Relaxed structures from a DFT study of the aqueous equilibrium [Pb(H2O)6]²⁺ + C3H2O4²⁻ ⇌ [Pb(C3H2O4)(H2O)3] + 3 H2O; ligand, in any protonation state: malonate

They can include metastable forms and fragments. Learned potentials proposed many of the starting structures.

A dissolved species (3 C, 8 H, 7 O and 1 Pb atoms, singlet), relaxed in B3LYP-D4 in a continuum of water:
19
pbc="F F F"
Pb -0.383 -2.474 0.191
O -0.459 -0.4 1.336
C 0.381 0.554 1.159
O 1.625 0.402 1.165
C -0.203 1.925 0.884
C -0.682 2.114 -0.571
O -1.004 3.272 -0.908
O -0.745 1.099 -1.341
H -1.083 2.087 1.526
H 0.532 2.711 1.107
O 2.096 -2.206 0.871
O -2.336 -1.092 -0.838
O 0.628 -1.158 -1.626
H 0.225 -0.247 -1.534
H 2.063 -1.228 1.08
H -1.888 -0.231 -1.028
H 1.582 -1.045 -1.486
H 2.272 -2.65 1.715
H -2.62 -1.43 -1.702

A dissolved species (3 C, 6 H, 6 O and 1 Pb atoms, singlet), relaxed in B3LYP-D4 in a continuum of water:
16
pbc="F F F"
Pb -1.689 0.324 -1.02
O -0.475 -1.388 0.001
C 0.637 -1.323 0.646
O 1.302 -2.333 0.937
C 1.139 0.048 1.106
C 1.353 1.088 0.003
O 0.345 1.429 -0.722
O 2.48 1.592 -0.135
H 2.074 -0.082 1.66
H 0.379 0.457 1.792
O -2.195 1.086 1.446
O -0.272 -0.48 -3.101
H 0.625 -0.713 -2.808
H -3.151 1.187 1.582
H -0.629 -1.303 -3.474
H -1.922 0.41 2.087

A dissolved species (3 C, 4 H, 5 O and 1 Pb atoms, singlet), relaxed in B3LYP-D4 in a continuum of water:
13
pbc="F F F"
Pb 0.547 0.864 -2.173
O 1.807 0.629 -0.235
C 1.401 0.465 0.978
O 2.148 0.616 1.959
C -0.047 0.029 1.208
C -1.124 0.971 0.663
O -1.104 1.272 -0.591
O -2 1.392 1.435
H -0.213 -0.119 2.279
H -0.178 -0.939 0.695
O -0.073 -1.558 -1.964
H -0.291 -1.942 -2.83
H -0.873 -1.679 -1.424

A dissolved species (3 C, 8 H, 7 O and 1 Pb atoms, singlet), relaxed in B3LYP-D4 in a continuum of water:
19
pbc="F F F"
Pb -1.223 -2.044 0.827
O -0.948 0.28 1.168
C 0.163 0.911 1.036
O 1.239 0.547 1.563
C 0.135 2.141 0.152
C 0.11 1.826 -1.359
O 0.025 0.613 -1.742
O 0.165 2.804 -2.133
H -0.772 2.727 0.367
H 1.007 2.781 0.35
O 0.824 -1.957 2.415
O -2.244 -0.885 -1.261
O 0.662 -1.775 -0.761
H 0.549 -0.847 -1.117
H 1.538 -2.546 2.124
H -1.516 -0.271 -1.526
H 1.509 -1.776 -0.286
H 1.123 -1.031 2.191
H -2.345 -1.498 -2.007

A dissolved species (3 C, 6 H, 6 O and 1 Pb atoms, singlet), relaxed in B3LYP-D4 in a continuum of water:
16
pbc="F F F"
Pb 1.901 0.762 1.602
O -2.577 -1.821 -1.606
C -1.617 -1.38 -0.932
O -0.414 -1.337 -1.333
C -1.952 -0.868 0.488
C -0.737 -0.294 1.169
O -0.436 0.928 0.953
O 0.019 -1.037 1.853
H -2.35 -1.716 1.064
H -2.74 -0.107 0.397
O 1.816 2.752 -0.003
O 1.956 -0.535 -0.482
H 1.13 2.618 -0.679
H 2.643 2.862 -0.501
H 1.035 -0.817 -0.78
H 2.322 -0.009 -1.211

A dissolved species (3 C, 12 H, 9 O and 1 Pb atoms, singlet), relaxed in B3LYP-D4 in a continuum of water:
25
pbc="F F F"
Pb -1.583 -0.968 0.336
O 0.079 0.238 -0.852
C 0.472 1.431 -0.603
O -0.298 2.383 -0.332
C 1.97 1.662 -0.608
C 2.667 1.205 0.69
O 3.852 1.569 0.85
O 2.024 0.474 1.513
H 2.428 1.087 -1.427
H 2.198 2.725 -0.766
O -0.297 -2.836 -1.395
O -2.529 -0.951 -2.172
O 0.97 -1.999 0.932
O -2.71 1.351 0.109
O -0.55 0.397 2.327
H 0.4 -2.789 -0.709
H -0.678 -3.723 -1.304
H -1.978 -1.668 -2.528
H -3.437 -1.291 -2.22
H 1.433 -1.142 1.102
H 1.031 -2.499 1.759
H -1.871 1.871 -0.058
H -3.042 1.656 0.968
H 0.391 0.533 2.041
H -0.942 1.284 2.347

A dissolved species (3 C, 6 H, 6 O and 1 Pb atoms, singlet), relaxed in B3LYP-D4 in a continuum of water:
16
pbc="F F F"
Pb 0.465 -1.642 -1.04
O -0.679 0.346 -1.459
C -0.933 1.327 -0.665
O -1.318 2.436 -1.073
C -0.794 1.102 0.843
C 0.586 0.653 1.331
O 1.068 -0.453 0.879
O 1.182 1.349 2.17
H -1.075 2.021 1.367
H -1.509 0.309 1.115
O 2.357 -0.088 -2.027
O -1.67 -2.28 0.355
H -1.793 -3.243 0.376
H 3.228 -0.514 -1.99
H -1.562 -2.024 1.286
H 2.444 0.702 -1.468

A dissolved species (3 C, 10 H, 8 O and 1 Pb atoms, singlet), relaxed in B3LYP-D4 in a continuum of water:
22
pbc="F F F"
Pb 1.713 -0.272 1.276
O -0.606 -0.533 0.879
C -1.432 0.411 0.611
O -1.496 1.488 1.248
C -2.344 0.188 -0.579
C -1.654 0.403 -1.942
O -0.384 0.517 -1.984
O -2.395 0.435 -2.947
H -2.703 -0.854 -0.574
H -3.219 0.85 -0.526
O 1.392 1.679 -0.336
O 1.231 -2.979 1.265
O 1.385 -1.399 -1.122
O 0.632 1.513 2.867
H 2.193 1.803 -0.869
H 0.703 1.335 -0.969
H 2.025 -3.495 1.481
H 1.205 -2.957 0.291
H 2.156 -1.331 -1.706
H 0.707 -0.79 -1.507
H 1.101 2.36 2.801
H -0.21 1.627 2.342

A dissolved species (3 C, 10 H, 8 O and 1 Pb atoms, singlet), relaxed in B3LYP-D4 in a continuum of water:
22
pbc="F F F"
Pb 1.83 -0.212 0.746
O -0.5 -0.63 0.786
C -1.426 0.257 0.731
O -1.561 1.178 1.565
C -2.359 0.159 -0.473
C -1.478 0.282 -1.726
O -1.156 -0.771 -2.341
O -1.059 1.44 -2.017
H -2.858 -0.82 -0.457
H -3.101 0.965 -0.438
O 1.233 1.903 -0.618
O 1.481 -2.665 1.762
O 1.405 -1.392 -1.534
O 0.902 1.336 2.684
H 1.938 2.056 -1.266
H 0.409 1.783 -1.158
H 2.029 -3.319 1.299
H 0.566 -2.922 1.559
H 2.015 -1.058 -2.21
H 0.5 -1.187 -1.88
H 1.239 2.241 2.591
H -0.049 1.375 2.395

A dissolved species with 12 outer waters (3 C, 30 H, 18 O and 1 Pb atoms, singlet), relaxed in B3LYP-D4 in a continuum of water:
52
pbc="F F F"
Pb -1.455 0.303 0.026
O -0.011 -1.353 0.952
C 0.968 -1.262 1.788
O 1.607 -2.256 2.173
C 1.327 0.106 2.362
C 1.426 1.26 1.369
O 0.36 1.62 0.75
O 2.518 1.839 1.219
H 2.268 0.017 2.915
H 0.523 0.355 3.075
O -2.158 0.552 2.481
O 0.208 0.152 -1.989
H 1.079 -0.157 -1.612
H -2.755 1.342 2.455
H -0.116 -0.61 -2.529
H -2.728 -0.232 2.678
O -1.893 -3.344 1.361
H -2.29 -3.528 0.495
H -1.205 -2.662 1.182
O 0.79 -3.145 -1.058
H 0.815 -3.963 -0.525
H 0.476 -2.48 -0.407
O -2.982 3.443 -0.433
H -2.005 3.589 -0.553
H -3.214 2.747 -1.066
O 2.51 -0.781 -0.966
H 2.413 -1.729 -1.153
H 3.291 -0.453 -1.47
O 4.556 0.601 -2.168
H 4.562 0.602 -3.137
H 4.093 1.442 -1.912
O 0.703 -4.769 1.354
H 1.069 -3.904 1.658
H -0.259 -4.616 1.398
O -0.306 3.864 -0.65
H 0.037 3.139 -0.076
H 0.009 3.598 -1.54
O -0.565 -2.188 -3.226
H -1.516 -2.362 -3.156
H -0.154 -2.698 -2.485
O -3.586 2.854 2.169
H -4.551 2.796 2.236
H -3.404 3.062 1.217
O 3.157 2.789 -1.323
H 2.346 2.777 -1.878
H 2.86 2.516 -0.424
O -3.542 -1.777 2.928
H -3.024 -2.393 2.353
H -4.435 -1.773 2.551
O 0.816 2.634 -2.876
H 0.549 1.697 -2.693
H 0.82 2.738 -3.839

A dissolved species with 12 outer waters (3 C, 32 H, 19 O and 1 Pb atoms, singlet), relaxed in B3LYP-D4 in a continuum of water:
55
pbc="F F F"
Pb -1.032 -1.376 2.578
O -0.563 0.929 3.057
C 0.486 1.57 2.698
O 1.646 1.102 2.764
C 0.295 2.958 2.111
C 0.492 2.913 0.591
O -0.014 1.921 -0.031
O 1.123 3.838 0.034
H -0.727 3.316 2.305
H 1.014 3.659 2.551
O 1.428 -1.559 3.308
O -3.166 -0.414 1.459
O -0.119 -0.735 0.417
H -0.13 0.252 0.306
H 1.926 -2.151 2.692
H -3.006 0.298 0.781
H 0.827 -0.999 0.217
H 1.704 -0.629 3.114
H -3.511 -1.188 0.951
O -2.409 0.289 -2.766
H -2.204 -0.61 -2.394
H -3.044 0.152 -3.484
O -2.746 1.575 -0.317
H -1.8 1.785 -0.155
H -2.746 1.178 -1.216
O -3.872 -2.6 -0.072
H -3.765 -3.43 0.416
H -3.066 -2.527 -0.64
O -1.647 -1.978 -1.51
H -1.095 -1.533 -0.823
H -1.004 -2.455 -2.09
O 2.995 2.6 -1.544
H 2.274 3.121 -1.117
H 2.536 2.034 -2.184
O -3.199 1.688 3.434
H -2.227 1.582 3.336
H -3.537 0.975 2.862
O 1.815 -0.793 -2.926
H 2.494 -0.586 -3.585
H 1.228 0.014 -2.867
O 0.251 -3.036 -3.178
H 0.753 -3.781 -2.814
H 0.87 -2.265 -3.139
O 0.194 1.33 -2.687
H -0.718 1.007 -2.855
H 0.175 1.619 -1.74
O 2.383 -1.285 -0.294
H 2.295 -1.154 -1.269
H 2.859 -0.482 0.047
O 3.52 0.97 0.68
H 3.342 1.586 -0.068
H 2.863 1.184 1.377
O 2.733 -3.23 1.553
H 2.636 -2.642 0.765
H 2.187 -4.008 1.36

A dissolved species with 12 outer waters (3 C, 36 H, 21 O and 1 Pb atoms, singlet), relaxed in B3LYP-D4 in a continuum of water:
61
pbc="F F F"
Pb -1.078 -1.671 0.635
O -1.177 0.55 1.638
C -0.183 1.294 1.903
O 0.843 0.898 2.518
C -0.234 2.737 1.421
C 0.175 2.902 -0.051
O -0.236 2.038 -0.896
O 0.87 3.894 -0.365
H -1.272 3.098 1.49
H 0.405 3.373 2.044
O 0.847 -1.776 2.411
O -2.23 0.087 -0.957
O 0.873 -0.491 -0.697
H 0.516 0.423 -0.775
H 1.685 -2.107 1.998
H -1.652 0.871 -0.814
H 1.79 -0.369 -0.335
H 0.959 -0.793 2.528
H -2.146 -0.126 -1.919
O -2.673 -1.973 2.674
H -2.058 -2.152 3.425
H -3.15 -2.823 2.517
O -3.549 -3.089 -0.461
H -3.68 -3.413 -1.364
H -4.071 -2.25 -0.397
O 3.074 4.434 1.147
H 3.756 4.694 0.51
H 2.254 4.308 0.607
O 3.353 1.828 2.099
H 3.312 2.75 1.754
H 2.417 1.599 2.318
O 1.573 1.844 -3.109
H 0.96 2.022 -2.362
H 1.34 0.933 -3.384
O -0.706 -2.394 4.564
H -0.625 -3.313 4.859
H -0.021 -2.283 3.861
O 0.796 -0.871 -3.379
H 1.298 -1.623 -3.727
H 0.895 -0.896 -2.393
O 3.428 -0.038 0.111
H 3.452 0.656 0.821
H 3.749 0.414 -0.707
O -4 -4.291 1.934
H -3.873 -4.012 0.995
H -3.444 -5.077 2.043
O -4.683 -0.633 -0.056
H -3.859 -0.198 -0.384
H -5.39 -0.32 -0.639
O 3.18 -2.535 1.197
H 3.039 -3.19 0.497
H 3.368 -1.689 0.725
O 4.084 1.411 -2.113
H 4.574 0.968 -2.822
H 3.185 1.593 -2.494
O -1.805 2.538 -3.251
H -1.249 2.503 -2.447
H -1.89 1.597 -3.504
O -1.843 -0.305 -3.629
H -0.906 -0.622 -3.659
H -2.363 -0.932 -4.152
